Relaxed structures from a DFT study of Ta on Nb's site at the 1/2⟨111⟩ edge dislocation in Nb (Im-3m)

They can include metastable forms and reference structures, such as a clean host or a free molecule. Learned potentials proposed many of the starting structures, and made any amorphous part.

The defect in the dipole's cell (Nb413Ta), relaxed in PBEsol with the first 233 atoms held:
414
Lattice="32.6508 0 0 0.5205 27.8185 -2.6723 0 0 8.0168" pbc="T T T"
Nb 3.41 17.716 -1.375
Nb 6.192 17.789 -1.361
Nb 11.879 22.409 -1.353
Nb 11.954 26.943 -1.353
Nb 9.033 27.004 -1.351
Nb 8.995 17.804 -1.336
Nb 11.789 17.762 -1.32
Nb 6.155 22.422 -1.344
Nb 9.017 22.437 -1.348
Nb 3.171 26.859 -1.346
Nb 6.121 26.969 -1.348
Nb 3.302 5.685 -0.053
Nb 6.39 5.885 -0.086
Nb 15.481 1.141 0.003
Nb 3.584 1.307 -0.032
Nb 12.477 1.31 0.004
Nb 6.557 1.438 -0.029
Nb 9.505 1.443 -0.002
Nb 21.5 5.403 -0.008
Nb 27.224 5.407 -0.016
Nb 18.624 5.462 0.002
Nb 30.104 5.469 -0.021
Nb 0.351 5.561 -0.037
Nb 15.724 5.557 0.021
Nb 12.765 5.692 0.037
Nb 21.573 10.046 -0.038
Nb 24.371 10.016 -0.019
Nb 27.172 10.042 0.006
Nb 18.805 10.137 -0.041
Nb 29.946 10.129 0.016
Nb 16.091 10.279 -0.03
Nb 32.67 10.267 0.012
Nb 2.693 10.448 0
Nb 13.425 10.468 -0.014
Nb 5.356 10.669 -0.003
Nb 10.761 10.688 -0.009
Nb 8.059 10.792 -0.005
Nb 2.559 15.285 -0.034
Nb 13.566 15.306 0.016
Nb 5.293 15.411 -0.029
Nb 10.831 15.423 0.014
Nb 8.061 15.461 -0.008
Nb 5.227 20.105 -0.019
Nb 8.063 20.132 -0.009
Nb 10.899 20.116 -0.001
Nb 13.72 20.061 -0.001
Nb 13.863 24.626 -0.031
Nb 5.172 24.683 -0.001
Nb 8.065 24.728 -0.011
Nb 10.952 24.707 -0.021
Nb 9.659 5.895 0.06
Nb 4.67 8.166 1.25
Nb 7.227 8.385 1.241
Nb 17.57 3.249 1.349
Nb 32.135 3.3 1.299
Nb 2.482 3.455 1.286
Nb 5.515 3.633 1.29
Nb 8.533 3.694 1.328
Nb 20.587 7.726 1.312
Nb 23.418 7.691 1.316
Nb 26.255 7.699 1.328
Nb 29.085 7.746 1.334
Nb 17.778 7.8 1.318
Nb 31.895 7.833 1.331
Nb 15.009 7.916 1.344
Nb 2.006 7.959 1.305
Nb 17.977 12.588 1.302
Nb 31.684 12.628 1.341
Nb 1.711 12.812 1.332
Nb 15.299 12.77 1.318
Nb 4.395 12.996 1.317
Nb 12.624 12.958 1.338
Nb 7.131 13.103 1.322
Nb 9.905 13.091 1.343
Nb 4.333 17.747 1.3
Nb 7.125 17.8 1.319
Nb 9.928 17.796 1.343
Nb 4.239 22.39 1.33
Nb 7.11 22.431 1.327
Nb 9.97 22.432 1.323
Nb 12.837 22.391 1.317
Nb 4.16 26.903 1.324
Nb 12.938 26.906 1.319
Nb 7.095 26.991 1.324
Nb 10.002 26.994 1.32
Nb 14.587 3.4 1.363
Nb 11.556 3.588 1.361
Nb 12.324 8.103 1.392
Nb 9.76 8.363 1.449
Nb 12.713 17.734 1.354
Nb 1.583 1.199 2.643
Nb 4.579 1.356 2.639
Nb 7.54 1.46 2.65
Nb 31.067 5.497 2.647
Nb 1.327 5.598 2.631
Nb 4.307 5.744 2.611
Nb 7.445 5.911 2.619
Nb 22.504 10.029 2.639
Nb 19.723 10.1 2.63
Nb 16.988 10.227 2.637
Nb 3.465 15.334 2.638
Nb 6.213 15.436 2.649
Nb 11.918 24.685 2.648
Nb 13.477 1.254 2.675
Nb 10.491 1.409 2.674
Nb 19.585 5.438 2.669
Nb 22.454 5.392 2.662
Nb 25.314 5.388 2.658
Nb 28.182 5.424 2.655
Nb 16.697 5.521 2.687
Nb 13.761 5.641 2.702
Nb 10.708 5.841 2.738
Nb 25.306 10.019 2.662
Nb 28.101 10.064 2.683
Nb 30.86 10.171 2.688
Nb 0.913 10.322 2.68
Nb 14.311 10.4 2.653
Nb 3.578 10.52 2.668
Nb 11.655 10.622 2.663
Nb 6.257 10.727 2.669
Nb 8.96 10.781 2.669
Nb 14.467 15.253 2.684
Nb 11.748 15.392 2.689
Nb 8.987 15.458 2.673
Nb 6.172 20.118 2.656
Nb 9.008 20.131 2.667
Nb 11.842 20.102 2.672
Nb 6.139 24.705 2.668
Nb 9.026 24.729 2.659
Nb 5.519 8.267 3.889
Nb 0.478 3.348 3.967
Nb 15.587 3.345 4.031
Nb 3.492 3.516 3.958
Nb 12.568 3.525 4.036
Nb 6.523 3.672 3.973
Nb 9.539 3.677 4.014
Nb 21.529 7.71 3.985
Nb 24.364 7.689 3.992
Nb 27.2 7.711 4.003
Nb 18.711 7.77 3.987
Nb 30.025 7.771 4.008
Nb 0.172 7.871 3.996
Nb 15.926 7.873 4.006
Nb 2.905 8.016 3.965
Nb 13.208 8.029 4.043
Nb 8.07 8.384 3.988
Nb 16.19 12.708 3.986
Nb 32.579 12.689 4.011
Nb 2.602 12.876 4
Nb 13.518 12.897 4.004
Nb 5.299 13.046 3.986
Nb 8.057 13.111 4.001
Nb 10.819 13.059 4.019
Nb 13.632 17.699 4.026
Nb 5.261 17.772 3.977
Nb 8.06 17.805 4
Nb 10.86 17.782 4.021
Nb 5.198 22.408 4.001
Nb 8.063 22.436 3.999
Nb 10.923 22.423 3.994
Nb 5.144 26.94 3.997
Nb 13.928 26.86 3.991
Nb 8.065 27.003 3.995
Nb 10.976 26.972 3.992
Nb 10.613 8.295 4.126
Nb 14.479 1.197 5.348
Nb 2.585 1.254 5.315
Nb 5.571 1.402 5.312
Nb 11.483 1.362 5.349
Nb 8.523 1.462 5.334
Nb 20.543 5.418 5.339
Nb 23.407 5.386 5.333
Nb 26.268 5.395 5.329
Nb 29.142 5.445 5.326
Nb 32.032 5.528 5.313
Nb 2.31 5.639 5.299
Nb 5.342 5.82 5.266
Nb 23.437 10.02 5.318
Nb 26.24 10.027 5.343
Nb 20.645 10.069 5.304
Nb 17.893 10.18 5.306
Nb 15.199 10.337 5.321
Nb 1.804 10.383 5.349
Nb 12.541 10.544 5.335
Nb 4.464 10.599 5.34
Nb 9.86 10.743 5.339
Nb 7.158 10.771 5.339
Nb 1.658 15.23 5.313
Nb 4.376 15.377 5.312
Nb 7.136 15.454 5.328
Nb 4.285 20.088 5.324
Nb 7.117 20.128 5.332
Nb 9.954 20.126 5.343
Nb 12.782 20.083 5.344
Nb 4.203 24.656 5.346
Nb 7.102 24.72 5.337
Nb 9.988 24.722 5.328
Nb 12.888 24.658 5.317
Nb 17.661 5.49 5.352
Nb 14.746 5.596 5.37
Nb 11.752 5.76 5.393
Nb 8.58 5.912 5.356
Nb 29.026 10.093 5.359
Nb 31.768 10.217 5.36
Nb 15.363 15.196 5.351
Nb 9.91 15.445 5.353
Nb 12.66 15.353 5.362
Nb 31.147 3.257 6.648
Nb 1.477 3.4 6.634
Nb 4.504 3.579 6.631
Nb 3.794 8.084 6.621
Nb 6.368 8.347 6.551
Nb 16.581 3.294 6.699
Nb 13.58 3.459 6.709
Nb 10.547 3.64 6.699
Nb 7.53 3.692 6.659
Nb 19.647 7.746 6.658
Nb 22.473 7.699 6.658
Nb 25.31 7.691 6.669
Nb 28.143 7.726 6.677
Nb 16.848 7.834 6.669
Nb 30.961 7.8 6.679
Nb 1.093 7.912 6.66
Nb 14.101 7.968 6.701
Nb 8.903 8.386 6.742
Nb 17.082 12.647 6.652
Nb 0.82 12.751 6.68
Nb 14.409 12.833 6.669
Nb 3.497 12.938 6.667
Nb 11.725 13.014 6.689
Nb 6.211 13.083 6.66
Nb 8.982 13.107 6.681
Nb 11.458 8.194 6.768
Nb 25.284 17.037 -1.352
Nb 22.583 17.094 -1.354
Nb 27.982 17.196 -1.353
Nb 19.906 17.304 -1.351
Nb 30.641 17.417 -1.362
Nb 0.673 17.588 -1.374
Nb 23.798 21.909 -1.394
Nb 20.655 22.086 -1.408
Nb 17.672 22.24 -1.385
Nb 14.76 22.343 -1.366
Nb 23.89 26.365 -1.351
Nb 20.927 26.477 -1.362
Nb 17.928 26.643 -1.362
Nb 14.924 26.809 -1.356
Nb 17.246 17.506 -1.335
Nb 14.546 17.659 -1.321
Nb 27.039 21.974 -1.258
Nb 30.097 22.167 -1.308
Nb 33.036 22.282 -1.324
Nb 3.278 22.368 -1.34
Nb 26.844 26.41 -1.33
Nb 29.823 26.549 -1.329
Nb 32.827 26.709 -1.335
Nb 21.843 19.552 -0.14
Nb 19.238 19.816 -0.055
Nb 19.841 24.318 -0.052
Nb 24.354 0.819 -0.009
Nb 21.439 0.859 -0.005
Nb 27.272 0.87 -0.012
Nb 18.481 0.978 -0.004
Nb 30.234 0.993 -0.015
Nb 0.582 1.145 -0.027
Nb 24.36 5.384 -0.013
Nb 24.378 14.709 -0.019
Nb 21.62 14.776 -0.034
Nb 27.141 14.76 -0.001
Nb 18.926 14.947 -0.018
Nb 29.843 14.923 -0.013
Nb 16.255 15.135 0
Nb 32.518 15.111 -0.025
Nb 24.392 19.444 -0.027
Nb 29.536 19.783 0.028
Nb 32.261 19.937 -0.007
Nb 2.404 20.041 -0.022
Nb 16.511 19.964 -0.019
Nb 22.878 24.15 -0.029
Nb 25.883 24.154 0.004
Nb 28.909 24.285 0.028
Nb 16.824 24.493 -0.045
Nb 31.928 24.455 0.021
Nb 2.248 24.59 0.008
Nb 26.937 19.522 0.112
Nb 21.698 22.001 1.245
Nb 20.5 3.145 1.339
Nb 23.394 3.094 1.327
Nb 26.281 3.111 1.319
Nb 29.188 3.184 1.31
Nb 20.69 12.442 1.294
Nb 23.448 12.366 1.308
Nb 26.223 12.377 1.334
Nb 28.976 12.47 1.346
Nb 23.482 17.049 1.316
Nb 26.184 17.077 1.319
Nb 20.79 17.224 1.32
Nb 28.869 17.275 1.32
Nb 18.135 17.444 1.332
Nb 31.532 17.48 1.306
Nb 1.579 17.635 1.297
Nb 15.453 17.612 1.348
Ta 24.929 21.908 1.346
Nb 18.656 22.198 1.283
Nb 1.352 22.313 1.341
Nb 15.724 22.312 1.299
Nb 21.919 26.428 1.31
Nb 24.874 26.366 1.332
Nb 27.832 26.451 1.347
Nb 18.93 26.586 1.311
Nb 30.824 26.604 1.343
Nb 1.177 26.762 1.333
Nb 15.924 26.755 1.313
Nb 28.085 22.051 1.383
Nb 31.084 22.21 1.358
Nb 22.697 19.474 2.523
Nb 22.532 14.739 2.64
Nb 19.819 14.884 2.648
Nb 0.76 15.172 2.644
Nb 20.127 19.745 2.598
Nb 17.43 19.922 2.642
Nb 20.853 24.254 2.622
Nb 17.823 24.44 2.622
Nb 14.843 24.587 2.637
Nb 22.414 0.836 2.666
Nb 25.323 0.827 2.662
Nb 19.474 0.93 2.667
Nb 28.253 0.905 2.66
Nb 31.231 1.042 2.654
Nb 16.484 1.084 2.673
Nb 25.303 14.713 2.661
Nb 28.048 14.807 2.67
Nb 30.735 14.987 2.654
Nb 17.146 15.074 2.667
Nb 25.23 19.435 2.728
Nb 30.432 19.845 2.687
Nb 0.535 19.976 2.657
Nb 14.654 20.034 2.668
Nb 3.343 20.067 2.65
Nb 23.874 24.143 2.656
Nb 26.879 24.169 2.689
Nb 29.918 24.346 2.701
Nb 32.924 24.504 2.688
Nb 3.228 24.626 2.676
Nb 27.786 19.62 2.752
Nb 22.75 21.937 3.899
Nb 19.65 22.149 3.947
Nb 21.467 3.122 4.008
Nb 24.356 3.093 3.997
Nb 27.247 3.131 3.987
Nb 18.552 3.208 4.018
Nb 30.165 3.218 3.979
Nb 21.605 12.408 3.969
Nb 24.373 12.36 3.989
Nb 27.145 12.4 4.012
Nb 18.875 12.534 3.97
Nb 29.884 12.518 4.019
Nb 24.382 17.025 3.99
Nb 27.087 17.13 3.989
Nb 21.682 17.153 3.992
Nb 29.754 17.349 3.988
Nb 19.022 17.378 3.999
Nb 32.425 17.537 3.974
Nb 16.353 17.562 4.015
Nb 2.491 17.679 3.969
Nb 29.101 22.118 4.045
Nb 32.063 22.248 4.026
Nb 2.315 22.342 4.008
Nb 16.695 22.278 3.964
Nb 13.797 22.369 3.985
Nb 22.905 26.391 3.988
Nb 25.857 26.376 4.012
Nb 19.931 26.53 3.983
Nb 28.825 26.497 4.017
Nb 16.926 26.699 3.984
Nb 31.825 26.656 4.013
Nb 2.176 26.812 4.001
Nb 25.999 21.917 4.073
Nb 23.555 19.436 5.236
Nb 21 19.659 5.24
Nb 23.384 0.822 5.337
Nb 26.295 0.845 5.333
Nb 20.458 0.891 5.34
Nb 29.24 0.946 5.332
Nb 17.484 1.03 5.343
Nb 32.231 1.093 5.322
Nb 23.452 14.718 5.318
Nb 26.227 14.728 5.34
Nb 20.716 14.826 5.314
Nb 28.948 14.862 5.337
Nb 18.036 15.012 5.334
Nb 31.626 15.05 5.322
Nb 18.342 19.874 5.302
Nb 31.342 19.895 5.348
Nb 1.468 20.01 5.324
Nb 15.585 20.002 5.334
Nb 24.877 24.13 5.339
Nb 21.863 24.197 5.301
Nb 18.828 24.383 5.292
Nb 15.831 24.543 5.305
Nb 28.652 19.711 5.393
Nb 27.896 24.222 5.37
Nb 30.928 24.402 5.371
Nb 1.265 24.549 5.356
Nb 26.088 19.451 5.452
Nb 22.525 12.383 6.646
Nb 19.78 12.485 6.639
Nb 22.431 3.104 6.675
Nb 25.318 3.098 6.666
Nb 19.528 3.174 6.687
Nb 28.215 3.155 6.657
Nb 25.299 12.363 6.67
Nb 28.063 12.431 6.689
Nb 30.786 12.571 6.689

The defect in the dipole's cell (Nb413Ta), relaxed in PBEsol with the first 231 atoms held:
414
Lattice="32.6508 0 0 0.5205 27.8185 -2.6723 0 0 8.0168" pbc="T T T"
Nb 0.674 17.587 -1.374
Nb 3.41 17.716 -1.375
Nb 6.192 17.789 -1.361
Nb 23.793 21.912 -1.389
Nb 20.648 22.086 -1.402
Nb 17.668 22.239 -1.383
Nb 14.759 22.342 -1.365
Nb 11.879 22.409 -1.353
Nb 17.927 26.644 -1.361
Nb 14.924 26.809 -1.356
Nb 11.954 26.943 -1.353
Nb 9.033 27.004 -1.351
Nb 17.246 17.505 -1.334
Nb 14.547 17.658 -1.321
Nb 8.995 17.804 -1.336
Nb 11.789 17.762 -1.32
Nb 27.051 21.976 -1.275
Nb 30.101 22.166 -1.311
Nb 33.038 22.281 -1.326
Nb 3.279 22.367 -1.34
Nb 6.155 22.422 -1.344
Nb 9.017 22.437 -1.348
Nb 3.171 26.859 -1.346
Nb 6.121 26.969 -1.348
Nb 6.39 5.885 -0.086
Nb 21.847 19.557 -0.133
Nb 19.237 19.814 -0.052
Nb 19.835 24.319 -0.05
Nb 15.481 1.141 0.003
Nb 3.584 1.307 -0.032
Nb 12.477 1.31 0.004
Nb 6.557 1.438 -0.029
Nb 9.505 1.443 -0.002
Nb 12.765 5.692 0.037
Nb 13.425 10.468 -0.014
Nb 5.356 10.669 -0.003
Nb 10.761 10.688 -0.009
Nb 8.059 10.792 -0.005
Nb 16.256 15.135 0.001
Nb 2.559 15.285 -0.034
Nb 13.566 15.306 0.016
Nb 5.293 15.411 -0.029
Nb 10.831 15.423 0.014
Nb 8.061 15.461 -0.008
Nb 24.396 19.438 -0.031
Nb 29.54 19.783 0.025
Nb 32.262 19.936 -0.008
Nb 2.405 20.04 -0.023
Nb 16.51 19.962 -0.017
Nb 5.227 20.105 -0.019
Nb 8.063 20.132 -0.009
Nb 10.899 20.116 -0.001
Nb 13.72 20.061 -0.001
Nb 25.882 24.14 0.009
Nb 22.866 24.154 -0.032
Nb 28.912 24.283 0.028
Nb 16.822 24.494 -0.044
Nb 31.93 24.455 0.021
Nb 2.25 24.59 0.007
Nb 13.863 24.626 -0.031
Nb 5.172 24.683 -0.001
Nb 8.065 24.728 -0.011
Nb 10.952 24.707 -0.021
Nb 9.659 5.895 0.06
Nb 26.941 19.523 0.104
Nb 4.67 8.166 1.25
Nb 7.227 8.385 1.241
Nb 5.515 3.633 1.29
Nb 8.533 3.694 1.328
Nb 4.395 12.996 1.317
Nb 12.624 12.958 1.338
Nb 7.131 13.103 1.322
Nb 9.905 13.091 1.343
Nb 18.135 17.444 1.333
Nb 31.532 17.478 1.306
Nb 1.579 17.634 1.296
Nb 15.454 17.611 1.349
Nb 4.333 17.747 1.3
Nb 7.125 17.8 1.319
Nb 9.928 17.796 1.343
Nb 24.929 21.908 1.348
Nb 21.684 22.006 1.252
Nb 18.651 22.197 1.285
Nb 1.353 22.313 1.34
Nb 15.723 22.312 1.301
Nb 4.239 22.39 1.33
Nb 7.11 22.431 1.327
Nb 9.97 22.432 1.323
Nb 12.837 22.391 1.317
Nb 1.178 26.762 1.334
Nb 15.924 26.755 1.314
Nb 4.16 26.903 1.324
Nb 12.938 26.906 1.319
Nb 7.095 26.991 1.324
Nb 10.002 26.994 1.32
Nb 14.587 3.4 1.363
Nb 11.556 3.588 1.361
Nb 12.324 8.103 1.392
Nb 9.76 8.363 1.449
Nb 12.713 17.734 1.354
Nb 28.094 22.053 1.379
Nb 31.087 22.209 1.356
Nb 22.695 19.476 2.53
Nb 4.579 1.356 2.639
Nb 7.54 1.46 2.65
Nb 4.307 5.744 2.611
Nb 7.445 5.911 2.619
Nb 3.465 15.334 2.638
Nb 6.213 15.436 2.649
Nb 20.125 19.745 2.602
Nb 17.428 19.921 2.644
Nb 3.344 20.066 2.65
Nb 20.848 24.253 2.623
Nb 17.82 24.44 2.623
Nb 14.843 24.587 2.638
Nb 11.918 24.685 2.648
Nb 13.477 1.254 2.675
Nb 10.491 1.409 2.674
Nb 13.761 5.641 2.702
Nb 10.708 5.841 2.738
Nb 11.655 10.622 2.663
Nb 6.257 10.727 2.669
Nb 8.96 10.781 2.669
Nb 14.467 15.253 2.684
Nb 11.748 15.392 2.689
Nb 8.987 15.458 2.673
Nb 25.23 19.433 2.723
Nb 27.786 19.622 2.747
Nb 30.434 19.843 2.684
Nb 0.537 19.975 2.656
Nb 14.654 20.033 2.669
Nb 6.172 20.118 2.656
Nb 9.008 20.131 2.667
Nb 11.842 20.102 2.672
Nb 23.873 24.131 2.653
Nb 26.89 24.174 2.693
Nb 29.923 24.346 2.7
Nb 32.925 24.504 2.688
Nb 3.228 24.626 2.676
Nb 6.139 24.705 2.668
Nb 9.026 24.729 2.659
Nb 5.519 8.267 3.889
Nb 22.733 21.94 3.919
Nb 3.492 3.516 3.958
Nb 12.568 3.525 4.036
Nb 6.523 3.672 3.973
Nb 9.539 3.677 4.014
Nb 13.208 8.029 4.043
Nb 8.07 8.384 3.988
Nb 13.518 12.897 4.004
Nb 5.299 13.046 3.986
Nb 8.057 13.111 4.001
Nb 10.819 13.059 4.019
Nb 19.022 17.378 4
Nb 32.425 17.535 3.974
Nb 16.354 17.561 4.016
Nb 2.492 17.678 3.969
Nb 13.632 17.699 4.026
Nb 5.261 17.772 3.977
Nb 8.06 17.805 4
Nb 10.86 17.782 4.021
Nb 19.643 22.148 3.95
Nb 29.106 22.117 4.04
Nb 32.066 22.247 4.025
Nb 2.317 22.342 4.008
Nb 16.693 22.278 3.967
Nb 5.198 22.408 4.001
Nb 8.063 22.436 3.999
Nb 10.923 22.423 3.994
Nb 13.797 22.369 3.985
Nb 16.925 26.699 3.984
Nb 2.176 26.812 4.002
Nb 5.144 26.94 3.997
Nb 13.928 26.86 3.991
Nb 8.065 27.003 3.995
Nb 10.976 26.972 3.992
Nb 10.613 8.295 4.126
Nb 26.003 21.923 4.066
Nb 23.555 19.439 5.239
Nb 20.999 19.66 5.246
Nb 14.479 1.197 5.348
Nb 2.585 1.254 5.315
Nb 5.571 1.402 5.312
Nb 11.483 1.362 5.349
Nb 8.523 1.462 5.334
Nb 5.342 5.82 5.266
Nb 12.541 10.544 5.335
Nb 4.464 10.599 5.34
Nb 9.86 10.743 5.339
Nb 7.158 10.771 5.339
Nb 1.658 15.23 5.313
Nb 4.376 15.377 5.312
Nb 7.136 15.454 5.328
Nb 18.34 19.873 5.304
Nb 31.343 19.893 5.346
Nb 1.47 20.009 5.324
Nb 15.585 20 5.336
Nb 4.285 20.088 5.324
Nb 7.117 20.128 5.332
Nb 9.954 20.126 5.343
Nb 12.782 20.083 5.344
Nb 24.876 24.126 5.34
Nb 21.859 24.197 5.301
Nb 18.825 24.383 5.294
Nb 15.83 24.543 5.306
Nb 4.203 24.656 5.346
Nb 7.102 24.72 5.337
Nb 9.988 24.722 5.328
Nb 12.888 24.658 5.317
Nb 11.752 5.76 5.393
Nb 8.58 5.912 5.356
Nb 15.363 15.196 5.351
Nb 9.91 15.445 5.353
Nb 12.66 15.353 5.362
Nb 26.088 19.455 5.444
Nb 28.654 19.71 5.388
Nb 27.899 24.223 5.37
Nb 30.93 24.403 5.37
Nb 1.266 24.55 5.356
Nb 4.504 3.579 6.631
Nb 6.368 8.347 6.551
Nb 13.58 3.459 6.709
Nb 10.547 3.64 6.699
Nb 7.53 3.692 6.659
Nb 8.903 8.386 6.742
Nb 14.409 12.833 6.669
Nb 3.497 12.938 6.667
Nb 11.725 13.014 6.689
Nb 6.211 13.083 6.66
Nb 8.982 13.107 6.681
Nb 11.458 8.194 6.768
Nb 25.285 17.04 -1.354
Nb 22.582 17.096 -1.352
Nb 27.983 17.197 -1.356
Nb 30.642 17.417 -1.363
Nb 23.891 26.363 -1.351
Nb 20.927 26.478 -1.362
Nb 19.907 17.305 -1.349
Nb 26.841 26.406 -1.326
Nb 29.823 26.549 -1.328
Nb 32.827 26.71 -1.335
Nb 3.302 5.685 -0.053
Nb 24.353 0.815 -0.008
Nb 21.44 0.858 -0.004
Nb 27.271 0.869 -0.011
Nb 18.482 0.978 -0.004
Nb 30.232 0.994 -0.014
Nb 0.581 1.146 -0.026
Nb 21.498 5.402 -0.008
Nb 24.357 5.378 -0.008
Nb 27.215 5.417 -0.021
Nb 18.623 5.461 0.002
Nb 30.101 5.47 -0.019
Nb 0.351 5.562 -0.037
Nb 15.725 5.556 0.021
Nb 21.569 10.046 -0.037
Nb 24.367 10.023 -0.013
Nb 27.164 10.033 0.001
Nb 18.804 10.137 -0.041
Nb 29.944 10.129 0.018
Nb 16.09 10.279 -0.029
Nb 32.67 10.267 0.013
Nb 2.693 10.448 0.001
Nb 24.377 14.711 -0.019
Nb 21.62 14.777 -0.033
Nb 27.14 14.762 -0.001
Nb 18.927 14.947 -0.017
Nb 29.842 14.923 -0.013
Nb 32.518 15.111 -0.025
Nb 20.501 3.145 1.341
Nb 23.394 3.092 1.33
Nb 26.283 3.111 1.318
Nb 17.571 3.248 1.35
Nb 29.187 3.185 1.309
Nb 32.134 3.301 1.3
Nb 2.482 3.455 1.286
Nb 20.587 7.725 1.314
Nb 23.425 7.692 1.304
Nb 26.258 7.699 1.338
Nb 29.085 7.747 1.339
Nb 17.777 7.799 1.318
Nb 31.895 7.833 1.333
Nb 15.009 7.917 1.345
Nb 2.007 7.959 1.305
Nb 20.69 12.442 1.296
Nb 23.447 12.368 1.31
Nb 26.224 12.377 1.334
Nb 28.975 12.47 1.346
Nb 17.976 12.588 1.303
Nb 31.684 12.628 1.341
Nb 1.712 12.813 1.332
Nb 15.299 12.77 1.319
Nb 23.482 17.05 1.316
Nb 26.185 17.078 1.317
Nb 20.791 17.226 1.321
Nb 28.869 17.274 1.317
Nb 21.919 26.427 1.311
Nb 24.873 26.358 1.332
Nb 27.831 26.449 1.347
Nb 18.93 26.587 1.311
Nb 30.824 26.604 1.343
Nb 1.583 1.199 2.644
Nb 31.067 5.498 2.648
Nb 1.328 5.598 2.631
Nb 22.503 10.028 2.642
Nb 19.721 10.1 2.631
Nb 16.987 10.227 2.638
Nb 22.532 14.739 2.641
Nb 19.819 14.884 2.649
Nb 0.76 15.172 2.644
Nb 22.415 0.834 2.667
Nb 25.322 0.823 2.663
Nb 19.474 0.93 2.667
Nb 28.252 0.905 2.661
Nb 31.231 1.042 2.654
Nb 16.483 1.085 2.673
Nb 19.584 5.438 2.67
Nb 22.455 5.394 2.665
Nb 25.314 5.386 2.659
Nb 28.181 5.425 2.655
Nb 16.696 5.521 2.687
Nb 25.306 10.021 2.665
Nb 28.101 10.063 2.684
Nb 30.861 10.171 2.69
Nb 0.913 10.322 2.681
Nb 14.311 10.4 2.653
Nb 3.578 10.521 2.668
Nb 25.303 14.715 2.661
Nb 28.047 14.807 2.669
Nb 30.735 14.987 2.654
Nb 17.146 15.073 2.668
Nb 21.469 3.122 4.009
Nb 24.355 3.092 3.999
Nb 27.248 3.127 3.987
Nb 18.553 3.208 4.019
Nb 30.164 3.218 3.979
Nb 0.478 3.349 3.967
Nb 15.587 3.345 4.031
Nb 21.529 7.71 3.983
Nb 24.36 7.69 3.986
Nb 27.192 7.711 4.019
Nb 18.711 7.77 3.986
Nb 30.023 7.771 4.009
Nb 0.172 7.871 3.997
Nb 15.925 7.873 4.006
Nb 2.905 8.016 3.965
Nb 21.606 12.407 3.971
Nb 24.372 12.359 3.991
Nb 27.144 12.403 4.012
Nb 18.876 12.533 3.971
Nb 29.883 12.519 4.018
Nb 16.189 12.709 3.986
Nb 32.578 12.69 4.011
Nb 2.602 12.876 4
Nb 24.382 17.03 3.989
Nb 27.087 17.132 3.987
Nb 21.682 17.154 3.994
Nb 29.754 17.35 3.986
Nb 22.907 26.388 3.986
Nb 25.856 26.374 4.014
Nb 19.931 26.53 3.983
Nb 28.825 26.498 4.019
Nb 31.826 26.657 4.013
Nb 23.385 0.819 5.338
Nb 26.295 0.842 5.334
Nb 20.46 0.891 5.34
Nb 29.24 0.946 5.333
Nb 17.484 1.03 5.343
Nb 32.231 1.093 5.322
Nb 20.546 5.418 5.338
Nb 23.416 5.396 5.341
Nb 26.27 5.388 5.327
Nb 29.143 5.445 5.328
Nb 32.032 5.528 5.314
Nb 2.31 5.639 5.299
Nb 23.444 10.01 5.326
Nb 26.243 10.034 5.342
Nb 20.646 10.069 5.303
Nb 17.892 10.18 5.306
Nb 15.199 10.337 5.32
Nb 1.805 10.383 5.349
Nb 23.452 14.719 5.319
Nb 26.226 14.731 5.34
Nb 20.718 14.826 5.315
Nb 28.948 14.864 5.336
Nb 18.036 15.011 5.334
Nb 31.626 15.05 5.323
Nb 17.661 5.489 5.352
Nb 14.746 5.596 5.369
Nb 29.028 10.094 5.361
Nb 31.769 10.218 5.36
Nb 31.147 3.257 6.649
Nb 1.476 3.4 6.634
Nb 3.794 8.084 6.621
Nb 22.524 12.381 6.646
Nb 19.779 12.485 6.64
Nb 22.432 3.104 6.676
Nb 25.318 3.095 6.667
Nb 19.528 3.173 6.687
Nb 28.216 3.155 6.659
Nb 16.581 3.294 6.698
Nb 19.644 7.746 6.658
Nb 22.464 7.699 6.658
Ta 25.308 7.693 6.671
Nb 28.151 7.727 6.681
Nb 16.848 7.834 6.669
Nb 30.964 7.8 6.68
Nb 1.093 7.912 6.66
Nb 14.101 7.968 6.701
Nb 25.298 12.365 6.672
Nb 28.062 12.43 6.69
Nb 17.081 12.647 6.652
Nb 30.786 12.572 6.689
Nb 0.82 12.751 6.68
